Relaxed structures from a DFT study of these cases:
- tetrakis(tert-butoxo)hafnium adsorbed on a full inhibitor layer of butanethiol (bound by BuSH → C4H9* + S* + ½ H2; 2.7 per nm²) on bare W(110)
- the reaction Hf(OtBu)4 → C16H35HfO4* + H* (by C-H scission; Hf(OtBu)4 = tetrakis(tert-butoxo)hafnium) at a full inhibitor layer of butanethiol (bound by BuSH → C4H9* + S* + ½ H2; 2.7 per nm²) on bare W(110)
- the reaction [S]* + Hf(OtBu)4 → OtBu* + [S]Hf(OtBu)3* (Hf(OtBu)4 = tetrakis(tert-butoxo)hafnium) at a full inhibitor layer of butanethiol (bound by BuSH → C4H9* + S* + ½ H2; 2.7 per nm²) on bare W(110)
- the reaction Hf(OtBu)4 → Hf(OtBu)3* + OtBu* (Hf(OtBu)4 = tetrakis(tert-butoxo)hafnium) at a full inhibitor layer of butanethiol (bound by BuSH → C4H9* + S* + ½ H2; 2.7 per nm²) on bare W(110)
- tetrakis(tert-butoxo)hafnium adsorbed on a full inhibitor layer of butanethiol (bound by BuSH → C4H9* + S* + ½ H2; 2.7 per nm²), less one molecule per cell, on bare W(110)
- the reaction Hf(OtBu)4 → C16H35HfO4* + H* (by C-H scission; Hf(OtBu)4 = tetrakis(tert-butoxo)hafnium) at a full inhibitor layer of butanethiol (bound by BuSH → C4H9* + S* + ½ H2; 2.7 per nm²), less one molecule per cell, on bare W(110)
- the reaction Hf(OtBu)4 → Hf(OtBu)3* + OtBu* (Hf(OtBu)4 = tetrakis(tert-butoxo)hafnium) at a full inhibitor layer of butanethiol (bound by BuSH → C4H9* + S* + ½ H2; 2.7 per nm²), less one molecule per cell, on bare W(110)
- the reaction [S]* + Hf(OtBu)4 → OtBu* + [S]Hf(OtBu)3* (Hf(OtBu)4 = tetrakis(tert-butoxo)hafnium) at a full inhibitor layer of butanethiol (bound by BuSH → C4H9* + S* + ½ H2; 2.7 per nm²), less one molecule per cell, on bare W(110)

They can include metastable forms and reference structures, such as a clean host or a free molecule. Learned potentials proposed many of the starting structures, and made any amorphous part.

A slab (C20H45OS3W84), relaxed in r2SCAN+rVV10 with the first 42 atoms held:
153
Lattice="12.9382 0 0 -5.9863 11.47 0 0 0 32.5" pbc="T T F"
W 3.862 0.273 6
W 11.586 0.819 6
W 6.373 1.365 6
W 1.159 1.912 6
W 8.883 2.458 6
W 3.669 3.004 6
W -1.545 3.55 6
W 6.179 4.096 6
W 0.965 4.643 6
W 8.69 5.189 6
W 3.476 5.735 6
W -1.738 6.281 6
W 5.986 6.827 6
W 0.772 7.374 6
W 8.497 7.92 6
W 3.283 8.466 6
W -1.931 9.012 6
W 5.793 9.558 6
W 0.579 10.104 6
W -4.635 10.651 6
W 3.09 11.197 6
W 0 0 8.235
W 7.724 0.546 8.235
W 2.51 1.092 8.235
W 10.235 1.639 8.235
W 5.021 2.185 8.235
W -0.193 2.731 8.235
W 7.531 3.277 8.235
W 2.317 3.823 8.235
W 10.042 4.37 8.235
W 4.828 4.916 8.235
W -0.386 5.462 8.235
W 7.338 6.008 8.235
W 2.124 6.554 8.235
W -3.09 7.101 8.235
W 4.635 7.647 8.235
W -0.579 8.193 8.235
W 7.145 8.739 8.235
W 1.931 9.285 8.235
W -3.283 9.832 8.235
W 4.441 10.378 8.235
W -0.772 10.924 8.235
W 3.268 8.46 10.448
W 3.878 0.274 10.451
W 11.585 0.822 10.47
W 6.368 1.362 10.473
W 1.163 1.91 10.482
W 8.878 2.45 10.468
W 3.699 3.033 10.512
W -1.554 3.551 10.454
W 6.188 4.1 10.486
W 0.983 4.642 10.46
W 8.695 5.19 10.454
W 3.485 5.731 10.496
W -1.743 6.275 10.479
W 5.973 6.808 10.517
W 0.767 7.366 10.485
W 8.481 7.912 10.45
W -1.937 9.007 10.485
W 5.796 9.556 10.476
W 0.575 10.099 10.456
W -4.633 10.649 10.475
W 3.086 11.195 10.47
W 7.767 0.493 12.621
W 2.538 1.058 12.61
W -0.226 2.711 12.629
W 7.512 3.289 12.597
W 2.308 3.881 12.648
W 9.996 4.357 12.629
W -0.361 5.442 12.643
W 4.614 7.67 12.636
W -0.606 8.239 12.643
W 1.925 9.224 12.635
W -3.277 9.822 12.623
W 4.405 10.376 12.607
W 10.251 1.661 12.705
W 5.081 2.139 12.7
W 7.351 5.973 12.664
W 2.075 6.572 12.692
W -3.14 7.125 12.653
W 7.16 8.803 12.726
W -0.775 10.931 12.658
W 6.969 11.423 12.675
W 4.751 4.812 13.125
C 9.507 0.346 14.395
S 1.417 2.321 14.355
S -1.99 5.87 14.369
S 6.237 7.239 14.367
C 4.96 0.858 14.631
H 10.554 2.326 14.594
C 1.959 8.02 14.623
C 7.252 10.095 14.649
H 8.441 0.128 14.665
H 2.221 9.124 14.676
H 4.042 10.859 14.7
H -5.807 11.228 14.682
H -1.01 11.184 14.675
H -3.505 10.107 14.926
O 4.572 4.736 14.985
H 3.975 1.033 15.087
H 2.863 7.617 15.095
H -0.125 8.359 15.147
H 7.024 1.017 15.179
C 10.017 1.511 15.228
H 6.375 9.778 15.225
H 2.23 5.654 15.447
C -4.437 9.846 15.488
C 6.058 1.294 15.606
H 9.164 2.071 15.622
H 0.477 6.781 15.611
C 0.764 7.833 15.554
H 6.093 2.385 15.671
H -4.36 8.777 15.713
H 11.861 0.646 15.885
H 2.039 4.058 16.144
C 11.025 1.194 16.322
H -0.927 3.12 16.283
C 4.041 4.872 16.323
C 2.528 5.021 16.279
H 1.599 0.259 16.521
H 4.399 7.013 16.484
H 4.001 2.743 16.6
C -4.419 10.664 16.779
H 5.776 6.006 16.947
H 1.246 9.437 16.903
H -0.149 11.057 16.879
H 10.551 0.523 17.048
C 5.951 0.671 16.994
C 11.531 2.456 17.006
C 4.689 6.086 16.978
C 1.038 8.362 16.959
C 4.385 3.623 17.115
H 2.172 5.465 17.212
H -2.307 10.427 17.153
H 5.46 3.524 17.262
H 1.96 7.898 17.329
H -5.369 10.497 17.3
H 8.078 0.552 17.391
H 5.044 1.016 17.498
H 10.711 3.008 17.473
H -1.044 8.502 17.53
C -3.253 10.303 17.683
H -0.675 2.218 17.779
C 7.175 0.966 17.851
C -0.111 8.089 17.917
H 7.33 2.042 17.963
H 4.369 6.135 18.021
H -0.26 7.014 18.045
H -3.318 9.261 18.007
H 3.906 3.683 18.096
H -3.219 10.932 18.575
H 7.085 0.535 18.85
H 0.068 8.526 18.901

A molecule (C12H27HfO3S, net moment 1 μB), relaxed in r2SCAN+rVV10:
44
C12H27HfO3S
S -2.162 2.164 -2.224
Hf -0.781 0.703 -0.808
C 2.415 0.448 -3.353
C 2.345 0.598 -1.838
C 3.173 1.788 -1.366
C 2.79 -0.685 -1.143
O 0.993 0.841 -1.487
H 2.048 1.354 -3.837
H 3.442 0.27 -3.677
H 1.797 -0.391 -3.677
H 4.227 1.651 -1.615
H 2.819 2.703 -1.843
H 3.083 1.903 -0.285
H 2.705 -0.575 -0.06
H 2.162 -1.52 -1.459
H 3.827 -0.92 -1.386
C -1.562 3.012 2.448
C -0.59 1.85 2.281
C 0.854 2.337 2.33
C -0.837 0.777 3.336
O -0.818 1.27 1.009
H -1.425 3.497 3.416
H -1.403 3.751 1.661
H -2.59 2.655 2.379
H 1.027 3.079 1.548
H 1.538 1.501 2.171
H 1.081 2.791 3.296
H -0.689 1.178 4.341
H -1.859 0.403 3.258
H -0.15 -0.059 3.191
C -2.373 -2.375 0.873
C -1.858 -2.392 -0.561
C -2.953 -2.819 -1.531
C -0.636 -3.295 -0.69
O -1.467 -1.074 -0.91
H -2.688 -3.373 1.186
H -1.591 -2.029 1.551
H -3.226 -1.7 0.958
H -3.29 -3.833 -1.31
H -2.581 -2.79 -2.556
H -3.806 -2.143 -1.455
H -0.888 -4.328 -0.442
H 0.153 -2.96 -0.013
H -0.254 -3.266 -1.711

A slab (C28H63HfO4S3W84), relaxed in r2SCAN+rVV10 with the first 42 atoms held:
183
Lattice="12.9382 0 0 -5.9863 11.47 0 0 0 30" pbc="T T F"
W 3.862 0.273 6
W 11.586 0.819 6
W 6.373 1.365 6
W 1.159 1.912 6
W 8.883 2.458 6
W 3.669 3.004 6
W -1.545 3.55 6
W 6.179 4.096 6
W 0.965 4.643 6
W 8.69 5.189 6
W 3.476 5.735 6
W -1.738 6.281 6
W 5.986 6.827 6
W 0.772 7.374 6
W 8.497 7.92 6
W 3.283 8.466 6
W -1.931 9.012 6
W 5.793 9.558 6
W 0.579 10.104 6
W -4.635 10.651 6
W 3.09 11.197 6
W 0 0 8.235
W 7.724 0.546 8.235
W 2.51 1.092 8.235
W 10.235 1.639 8.235
W 5.021 2.185 8.235
W -0.193 2.731 8.235
W 7.531 3.277 8.235
W 2.317 3.823 8.235
W 10.042 4.37 8.235
W 4.828 4.916 8.235
W -0.386 5.462 8.235
W 7.338 6.008 8.235
W 2.124 6.554 8.235
W -3.09 7.101 8.235
W 4.635 7.647 8.235
W -0.579 8.193 8.235
W 7.145 8.739 8.235
W 1.931 9.285 8.235
W -3.283 9.832 8.235
W 4.441 10.378 8.235
W -0.772 10.924 8.235
W 3.878 0.248 10.449
W -1.547 3.547 10.418
W 5.97 6.84 10.437
W 11.591 0.823 10.484
W 6.377 1.375 10.46
W 1.165 1.899 10.471
W 8.878 2.457 10.486
W 3.67 2.995 10.478
W 6.179 4.108 10.483
W 0.975 4.632 10.471
W 8.68 5.203 10.485
W 3.471 5.73 10.485
W -1.749 6.281 10.5
W 0.774 7.367 10.487
W 8.487 7.924 10.487
W 3.278 8.463 10.475
W -1.947 8.991 10.487
W 5.804 9.569 10.473
W 0.58 10.114 10.455
W -4.631 10.66 10.5
W 3.096 11.202 10.479
W 2.616 1.088 12.619
W 5.061 2.191 12.623
W -0.246 2.779 12.608
W 10.058 4.298 12.62
W 4.802 4.887 12.616
W 7.125 8.71 12.632
W 1.914 9.22 12.64
W 4.47 10.431 12.634
W -0.745 10.929 12.585
W 0.063 0.026 12.731
W 7.767 0.529 12.656
W 10.246 1.634 12.712
W 7.516 3.284 12.68
W 2.334 3.806 12.661
W -0.428 5.45 12.654
W 7.273 6.05 12.659
W 2.127 6.528 12.726
W -3.125 7.085 12.733
W 4.624 7.677 12.654
W -0.57 8.247 12.653
W -3.307 9.82 12.745
C 9.435 0.33 14.37
S 1.228 2.028 14.355
S 8.505 4.87 14.382
S -1.355 6.865 14.426
C 2.884 7.836 14.398
C -5.009 9.952 14.397
H 8.349 0.167 14.648
H 1.661 5.934 14.565
H 3.914 10.797 14.642
H 10.62 2.188 14.721
H 3.962 7.914 14.725
H 2.452 8.854 14.659
H -2.738 9.96 14.676
H 7.278 10.831 14.699
H 7.314 9.081 14.76
C 2.173 6.77 15.211
C -3.739 10.025 15.249
C 10.022 1.396 15.291
H 5.989 2.801 15.466
H 3.879 5.554 15.604
H 9.209 1.976 15.739
H 1.291 7.199 15.698
H -3.662 11.026 15.686
H 6.667 0.403 15.801
H -3.732 7.967 15.831
H 11.771 0.298 15.865
H 4.326 2.431 15.967
H 1.812 4.205 16.175
C 3.047 5.985 16.174
C 5.319 2.718 16.328
C -3.659 8.944 16.32
H -0.951 11.451 16.303
C 10.958 0.844 16.356
H -1.383 4.25 16.456
H 5.939 5.925 16.546
H -1.502 8.953 16.519
H 7.466 6.792 16.626
C 6.003 0.335 16.665
H 5.248 3.705 16.794
H 11.406 1.685 16.885
C 2.271 4.893 16.891
H 3.481 6.686 16.894
H 5.945 7.658 16.919
H 3.856 10.51 16.868
H -2.519 5.508 16.952
H -4.54 9.047 16.962
C 6.475 6.713 17.074
C -1.619 4.963 17.25
C -2.39 9.022 17.153
C 5.87 1.702 17.321
H -0.797 5.678 17.321
C 4.243 11.415 17.347
H 0.42 11.074 17.37
H 2.916 4.304 17.545
H 1.471 5.319 17.501
O 7.17 2.126 17.723
H -2.336 9.961 17.71
H 9.38 0.471 17.792
H -2.346 8.201 17.872
H -0.349 2.734 18.185
H 4.911 11.102 18.152
H 3.963 1.308 18.282
O 9.966 3.377 18.405
C 4.974 1.621 18.555
C -1.856 4.25 18.574
C 6.598 6.379 18.557
O 7.312 5.163 18.669
H 4.686 5.385 18.684
Hf 8.071 3.417 18.851
H 8.369 7.58 18.851
H 4.908 2.598 19.045
C -0.646 3.416 18.984
H 4.633 7.096 19.144
H 0.206 4.059 19.211
C 5.228 6.181 19.198
H 6.859 8.421 19.239
H 5.38 0.904 19.273
C 7.379 7.462 19.295
H 9.881 5.854 19.395
C -2.181 5.263 19.672
H -1.346 5.949 19.836
H -0.883 2.828 19.874
H 5.342 5.902 20.247
H 7.816 0.256 20.332
H 7.5 7.192 20.346
H 9.497 0.797 20.492
H -2.391 4.748 20.614
O 7.856 2.871 20.69
C 8.568 0.614 21.039
C 8.091 1.906 21.701
H 6.015 1.317 21.76
H 2.765 11.301 21.778
H 10.087 2.627 22.088
C 6.781 1.68 22.448
C 9.161 2.453 22.639
H 6.433 2.617 22.884
H 8.832 3.399 23.072
H 6.907 0.947 23.247
H 9.369 1.751 23.45

A slab (C28H63HfO4S3W84), relaxed in r2SCAN+rVV10 with the first 42 atoms held:
183
Lattice="12.9382 0 0 -5.9863 11.47 0 0 0 30" pbc="T T F"
W 3.862 0.273 6
W 11.586 0.819 6
W 6.373 1.365 6
W 1.159 1.912 6
W 8.883 2.458 6
W 3.669 3.004 6
W -1.545 3.55 6
W 6.179 4.096 6
W 0.965 4.643 6
W 8.69 5.189 6
W 3.476 5.735 6
W -1.738 6.281 6
W 5.986 6.827 6
W 0.772 7.374 6
W 8.497 7.92 6
W 3.283 8.466 6
W -1.931 9.012 6
W 5.793 9.558 6
W 0.579 10.104 6
W -4.635 10.651 6
W 3.09 11.197 6
W 0 0 8.235
W 7.724 0.546 8.235
W 2.51 1.092 8.235
W 10.235 1.639 8.235
W 5.021 2.185 8.235
W -0.193 2.731 8.235
W 7.531 3.277 8.235
W 2.317 3.823 8.235
W 10.042 4.37 8.235
W 4.828 4.916 8.235
W -0.386 5.462 8.235
W 7.338 6.008 8.235
W 2.124 6.554 8.235
W -3.09 7.101 8.235
W 4.635 7.647 8.235
W -0.579 8.193 8.235
W 7.145 8.739 8.235
W 1.931 9.285 8.235
W -3.283 9.832 8.235
W 4.441 10.378 8.235
W -0.772 10.924 8.235
W 3.878 0.249 10.45
W -1.548 3.547 10.418
W 5.97 6.84 10.438
W 11.591 0.824 10.484
W 6.378 1.376 10.461
W 1.164 1.899 10.47
W 8.878 2.457 10.486
W 3.67 2.995 10.479
W 6.18 4.109 10.483
W 0.975 4.632 10.471
W 8.68 5.203 10.486
W 3.471 5.73 10.485
W -1.75 6.281 10.5
W 0.774 7.368 10.489
W 8.486 7.925 10.487
W 3.278 8.463 10.475
W -1.947 8.991 10.488
W 5.804 9.569 10.474
W 0.58 10.115 10.455
W -4.63 10.661 10.5
W 3.097 11.202 10.48
W 2.618 1.089 12.619
W 5.062 2.192 12.626
W -0.245 2.781 12.607
W 10.059 4.299 12.621
W 4.802 4.89 12.614
W 7.124 8.71 12.632
W 1.916 9.222 12.639
W 4.469 10.43 12.636
W -0.745 10.929 12.585
W 0.065 0.028 12.733
W 7.766 0.528 12.657
W 10.246 1.634 12.713
W 7.517 3.284 12.68
W 2.333 3.807 12.66
W -0.428 5.451 12.654
W 7.273 6.051 12.661
W 2.127 6.529 12.725
W -3.126 7.085 12.732
W 4.625 7.679 12.655
W -0.57 8.248 12.654
W -3.307 9.82 12.745
C 9.434 0.331 14.371
S 1.214 2.004 14.355
S 8.504 4.865 14.382
S -1.357 6.863 14.426
C 2.88 7.837 14.398
C -5.006 9.95 14.396
H 8.347 0.169 14.648
H 1.662 5.931 14.559
H 3.913 10.799 14.644
H 10.617 2.191 14.72
H 3.957 7.916 14.727
H 2.446 8.854 14.66
H -2.734 9.952 14.674
H 7.282 10.828 14.698
H 7.318 9.079 14.758
C 2.168 6.769 15.208
C -3.735 10.024 15.247
C 10.021 1.398 15.29
H 5.997 2.769 15.426
H 3.881 5.565 15.611
H 9.208 1.975 15.74
H 1.283 7.194 15.691
H -3.656 11.026 15.682
H 6.663 0.368 15.814
H -3.734 7.968 15.834
H 11.769 0.295 15.859
H 4.333 2.442 15.946
H 1.839 4.182 16.155
C 3.04 5.986 16.174
C 5.333 2.715 16.295
C -3.658 8.945 16.321
H -0.971 11.459 16.296
C 10.961 0.847 16.353
H -1.403 4.296 16.455
H 5.92 5.969 16.513
H -1.501 8.941 16.522
H 7.43 6.865 16.588
C 5.985 0.328 16.667
H 5.288 3.712 16.743
H 11.417 1.688 16.876
C 2.266 4.883 16.878
H 3.46 6.686 16.903
H 3.847 10.525 16.878
H -2.543 5.532 16.996
H 5.9 7.687 16.953
H -4.539 9.053 16.962
C 6.454 6.749 17.058
C -2.389 9.018 17.154
C 5.873 1.706 17.302
C -1.633 4.99 17.267
H -0.817 5.712 17.34
H 0.377 11.069 17.389
C 4.249 11.426 17.354
H 1.444 5.296 17.465
H 2.907 4.31 17.551
O 7.181 2.118 17.689
H -2.331 9.959 17.708
H 9.398 0.49 17.809
H -2.351 8.2 17.876
H -0.315 2.768 18.125
H 4.925 11.108 18.15
H 3.975 1.329 18.284
O 9.989 3.365 18.411
C 4.983 1.661 18.542
C 6.621 6.359 18.522
C -1.84 4.245 18.579
O 7.362 5.155 18.564
H 4.727 5.331 18.65
Hf 8.086 3.404 18.823
H 8.382 7.57 18.829
H 4.907 2.655 18.993
C -0.615 3.415 18.951
H 0.23 4.062 19.194
C 5.271 6.11 19.187
H 4.662 7.017 19.192
H 5.401 0.978 19.284
C 7.403 7.423 19.287
H 6.871 8.378 19.278
H 9.892 5.814 19.46
C -2.155 5.23 19.705
H -0.836 2.792 19.819
H -1.328 5.926 19.865
H 5.417 5.783 20.22
H 7.546 7.113 20.324
H -2.336 4.691 20.64
O 7.81 2.92 20.658
H 9.302 0.959 21.583
H 6.796 0.705 21.655
C 7.887 2.532 22.012
H 10.047 2.511 21.995
H 5.778 2.083 22.103
C 9.226 1.832 22.234
C 6.728 1.583 22.3
H 8.595 4.477 22.624
H 6.835 4.293 22.687
C 7.785 3.788 22.872
H 6.74 1.253 23.34
H 9.334 1.506 23.27
H 7.849 3.543 23.934

A slab (C28H63HfO4S3W84), relaxed in r2SCAN+rVV10 with the first 42 atoms held:
183
Lattice="12.9382 0 0 -5.9863 11.47 0 0 0 30" pbc="T T F"
W 3.862 0.273 6
W 11.586 0.819 6
W 6.373 1.365 6
W 1.159 1.912 6
W 8.883 2.458 6
W 3.669 3.004 6
W -1.545 3.55 6
W 6.179 4.096 6
W 0.965 4.643 6
W 8.69 5.189 6
W 3.476 5.735 6
W -1.738 6.281 6
W 5.986 6.827 6
W 0.772 7.374 6
W 8.497 7.92 6
W 3.283 8.466 6
W -1.931 9.012 6
W 5.793 9.558 6
W 0.579 10.104 6
W -4.635 10.651 6
W 3.09 11.197 6
W 0 0 8.235
W 7.724 0.546 8.235
W 2.51 1.092 8.235
W 10.235 1.639 8.235
W 5.021 2.185 8.235
W -0.193 2.731 8.235
W 7.531 3.277 8.235
W 2.317 3.823 8.235
W 10.042 4.37 8.235
W 4.828 4.916 8.235
W -0.386 5.462 8.235
W 7.338 6.008 8.235
W 2.124 6.554 8.235
W -3.09 7.101 8.235
W 4.635 7.647 8.235
W -0.579 8.193 8.235
W 7.145 8.739 8.235
W 1.931 9.285 8.235
W -3.283 9.832 8.235
W 4.441 10.378 8.235
W -0.772 10.924 8.235
W -1.551 3.551 10.398
W 5.965 6.835 10.433
W 3.877 0.255 10.466
W 11.595 0.818 10.481
W 6.378 1.366 10.473
W 1.159 1.896 10.467
W 8.877 2.456 10.475
W 3.663 2.984 10.489
W 6.174 4.101 10.478
W 0.976 4.635 10.47
W 8.681 5.207 10.472
W 3.468 5.726 10.482
W -1.747 6.286 10.499
W 0.774 7.367 10.488
W 8.487 7.923 10.485
W 3.278 8.46 10.472
W -1.945 8.999 10.5
W 5.8 9.572 10.473
W 0.585 10.108 10.456
W -4.623 10.668 10.52
W 3.097 11.202 10.481
W -0.243 2.788 12.582
W 2.327 3.81 12.646
W 10.056 4.298 12.587
W 4.794 4.881 12.609
W -0.428 5.454 12.65
W 7.253 6.039 12.644
W 7.099 8.694 12.621
W 1.927 9.228 12.632
W 4.473 10.43 12.636
W -0.766 10.898 12.629
W 0.081 0.026 12.746
W 7.791 0.496 12.677
W 2.666 1.069 12.687
W 10.253 1.645 12.695
W 5.081 2.178 12.697
W 7.524 3.302 12.66
W 2.127 6.532 12.73
W 4.615 7.686 12.657
W -0.577 8.245 12.662
W -3.138 7.055 12.751
W -3.344 9.761 12.753
H 6.821 1.949 13.767
S 1.129 2.002 14.345
C 9.479 0.375 14.414
S 8.562 4.947 14.358
S -1.348 6.843 14.436
C 2.857 7.854 14.4
C -5.065 9.874 14.39
C 4.472 0.997 14.489
H 3.373 0.73 14.591
H 10.545 2.356 14.563
H 1.656 5.947 14.576
H 2.442 8.889 14.635
H -1.053 11.428 14.646
H 8.404 0.199 14.715
H 3.929 7.919 14.744
H 7.208 9.021 14.718
H -2.815 9.837 14.714
H 7.244 10.772 14.692
H 3.999 10.883 14.723
C 10.047 1.537 15.217
C 2.096 6.828 15.214
H 5.439 3.622 15.33
C -3.824 9.868 15.272
H 3.676 3.469 15.485
H 1.175 7.275 15.597
H 11.913 0.643 15.745
H 9.229 2.121 15.655
H -3.813 7.77 15.723
H -3.762 10.827 15.789
C 4.762 1.648 15.908
C 4.633 3.162 15.909
H 3.769 5.665 15.867
C 11.109 1.193 16.246
H -0.913 3.164 16.202
O 6.065 1.3 16.326
H 1.666 4.305 16.296
C 2.871 6.111 16.306
C -3.749 8.715 16.271
H -1.602 8.947 16.468
H 1.333 9.711 16.533
H 2.741 1.329 16.649
H 3.896 9.706 16.702
H 6.993 5.378 16.769
C 3.77 1.08 16.922
C 11.651 2.438 16.931
H 4.688 3.524 16.941
H 8.305 8.764 16.918
H 10.658 0.527 16.982
C 2.012 5.065 17.003
H 3.215 6.86 17.026
H -2.102 11.468 16.988
H 9.555 5.234 17.052
C -2.473 8.766 17.103
H 1.124 5.525 17.445
H 10.86 2.919 17.508
H -0.466 2.193 17.609
H -2.3 7.822 17.621
C 1.315 9.514 17.609
H 2.563 4.557 17.796
H 1.317 8.432 17.769
C 3.823 9.613 17.788
H 3.978 1.504 17.905
Hf 7.153 1.549 17.931
C 6.916 5.399 17.857
H -2.517 9.558 17.854
O 8.458 0.106 18.011
O 8.028 3.272 17.984
H 0.374 9.909 18.008
C 9.398 5.237 18.133
H 3.915 8.558 18.05
H 5.952 4.976 18.151
H 6.945 6.441 18.187
H 4.661 10.149 18.238
C 2.504 10.181 18.299
C 8.059 4.606 18.488
H 9.421 6.269 18.486
H 10.216 4.694 18.609
O 5.995 1.43 19.443
H -2.202 11.451 19.685
H 3.578 2.491 19.799
C 2.413 9.998 19.811
C 7.894 4.547 20.004
H 2.446 8.94 20.081
H 1.477 10.421 20.181
H 6.937 4.088 20.259
H 3.242 10.512 20.301
H 8.694 3.95 20.446
H 7.926 5.548 20.439
H -0.853 10.629 20.485
C 4.439 -0.001 20.557
C 5.206 1.317 20.618
C 4.239 2.497 20.668
H 4.789 3.44 20.676
H -2.158 11.336 21.452
H 3.622 2.451 21.567
H 6.848 0.516 21.774
C 6.139 1.343 21.825
H 6.702 2.278 21.847
H 5.572 1.257 22.753

A slab (C28H63HfO4S3W84), relaxed in r2SCAN+rVV10 with the first 42 atoms held:
183
Lattice="12.9382 0 0 -5.9863 11.47 0 0 0 30" pbc="T T F"
W 3.862 0.273 6
W 11.586 0.819 6
W 6.373 1.365 6
W 1.159 1.912 6
W 8.883 2.458 6
W 3.669 3.004 6
W -1.545 3.55 6
W 6.179 4.096 6
W 0.965 4.643 6
W 8.69 5.189 6
W 3.476 5.735 6
W -1.738 6.281 6
W 5.986 6.827 6
W 0.772 7.374 6
W 8.497 7.92 6
W 3.283 8.466 6
W -1.931 9.012 6
W 5.793 9.558 6
W 0.579 10.104 6
W -4.635 10.651 6
W 3.09 11.197 6
W 0 0 8.235
W 7.724 0.546 8.235
W 2.51 1.092 8.235
W 10.235 1.639 8.235
W 5.021 2.185 8.235
W -0.193 2.731 8.235
W 7.531 3.277 8.235
W 2.317 3.823 8.235
W 10.042 4.37 8.235
W 4.828 4.916 8.235
W -0.386 5.462 8.235
W 7.338 6.008 8.235
W 2.124 6.554 8.235
W -3.09 7.101 8.235
W 4.635 7.647 8.235
W -0.579 8.193 8.235
W 7.145 8.739 8.235
W 1.931 9.285 8.235
W -3.283 9.832 8.235
W 4.441 10.378 8.235
W -0.772 10.924 8.235
W -1.551 3.553 10.401
W 5.965 6.836 10.433
W 3.874 0.256 10.468
W 11.594 0.82 10.482
W 6.375 1.366 10.47
W 1.157 1.895 10.47
W 8.879 2.455 10.474
W 3.661 2.985 10.491
W 6.174 4.103 10.478
W 0.976 4.636 10.47
W 8.681 5.208 10.475
W 3.467 5.728 10.482
W -1.747 6.286 10.499
W 0.775 7.368 10.488
W 8.488 7.925 10.485
W 3.278 8.459 10.471
W -1.944 9 10.498
W 5.801 9.572 10.473
W 0.585 10.107 10.451
W -4.623 10.669 10.521
W 3.098 11.199 10.474
W -0.239 2.79 12.588
W 2.332 3.818 12.646
W 10.055 4.299 12.594
W 4.792 4.883 12.612
W -0.424 5.454 12.65
W 7.255 6.041 12.649
W 7.097 8.692 12.619
W 1.927 9.225 12.63
W 4.476 10.428 12.632
W -0.773 10.903 12.626
W 7.795 0.486 12.657
W 2.658 1.077 12.699
W 10.255 1.644 12.694
W 5.07 2.188 12.7
W 7.522 3.309 12.653
W 2.127 6.539 12.735
W -3.135 7.059 12.745
W 4.613 7.684 12.657
W -0.576 8.25 12.661
W 0.079 0.027 12.758
W -3.347 9.768 12.754
H 6.817 1.914 13.685
C 9.482 0.356 14.405
S 1.052 1.896 14.36
S 8.549 4.931 14.369
S -1.35 6.844 14.429
C 2.855 7.865 14.411
C -5.057 9.881 14.382
C 4.476 0.979 14.481
H 3.375 0.745 14.631
H 10.554 2.319 14.602
H 1.625 5.984 14.594
H 2.448 8.906 14.635
H -1.08 11.384 14.6
H 8.401 0.16 14.673
H 7.205 9.029 14.694
H -2.813 9.805 14.731
H 7.258 10.779 14.698
H 4.003 10.868 14.725
H 3.924 7.923 14.759
C 10.003 1.523 15.232
C 2.073 6.858 15.229
C -3.825 9.836 15.281
H 4.73 3.663 15.432
H 9.157 2.104 15.61
H 6.816 2.359 15.644
H 1.156 7.328 15.597
H -3.84 7.719 15.606
H -3.732 10.771 15.842
H 11.832 0.643 15.925
C 4.806 1.559 15.9
H 3.16 2.952 15.851
H 3.685 5.629 15.929
H 6.75 0.611 15.966
C 4.224 2.947 16.086
C 6.301 1.577 16.201
C -3.813 8.628 16.213
C 10.987 1.198 16.346
H -1.003 3.145 16.302
H 1.502 4.402 16.336
C 2.807 6.133 16.345
H -1.688 8.8 16.59
H 1.031 9.703 16.66
O 4.183 0.687 16.847
H 8.196 8.635 16.793
C 11.475 2.47 17.029
C 1.883 5.144 17.044
H 10.494 0.532 17.064
H 4.36 3.253 17.126
H 3.177 6.88 17.057
C -2.612 8.616 17.143
H 6.445 1.786 17.267
H 2.598 9.187 17.319
H 2.141 10.898 17.359
H 10.643 3.005 17.497
H 1.019 5.657 17.473
C 1.762 9.878 17.456
H -2.513 7.651 17.644
H 1.072 0.431 17.755
H -0.722 2.254 17.8
H 2.395 4.607 17.844
H -2.714 9.379 17.919
H -0.053 7.989 18.164
H -5.144 10.203 18.213
H 6.365 4.085 18.395
C -5.26 11.234 18.55
Hf 4.556 0.352 18.732
H 6.616 11.423 18.724
C 1.114 9.684 18.826
O 0.003 10.554 18.931
H 1.459 7.55 18.979
C 0.62 8.249 18.983
H 4.845 4.657 19.101
C 5.849 4.294 19.334
O 5.054 2.045 19.483
H 1.719 2.122 19.498
O -3.082 11.212 19.534
H 7.682 2.266 19.558
H 2.422 11.075 19.833
C -4.449 11.463 19.823
H 6.39 5.086 19.855
H 0.078 8.141 19.924
H 2.985 9.394 19.885
C 2.102 10.036 19.933
C 5.77 3.038 20.198
C 1.395 1.44 20.289
H 0.357 1.673 20.539
C 7.168 2.502 20.492
H -4.748 9.463 20.581
H 1.634 9.91 20.911
C -4.881 10.493 20.918
H 7.763 3.236 21.039
H 7.103 1.59 21.09
H 2.015 1.615 21.17
H 7.007 10.642 21.179
H 4.009 3.687 21.262
C 5.013 3.325 21.49
H -4.275 10.644 21.813
H 4.925 2.414 22.085
H 5.528 4.081 22.086
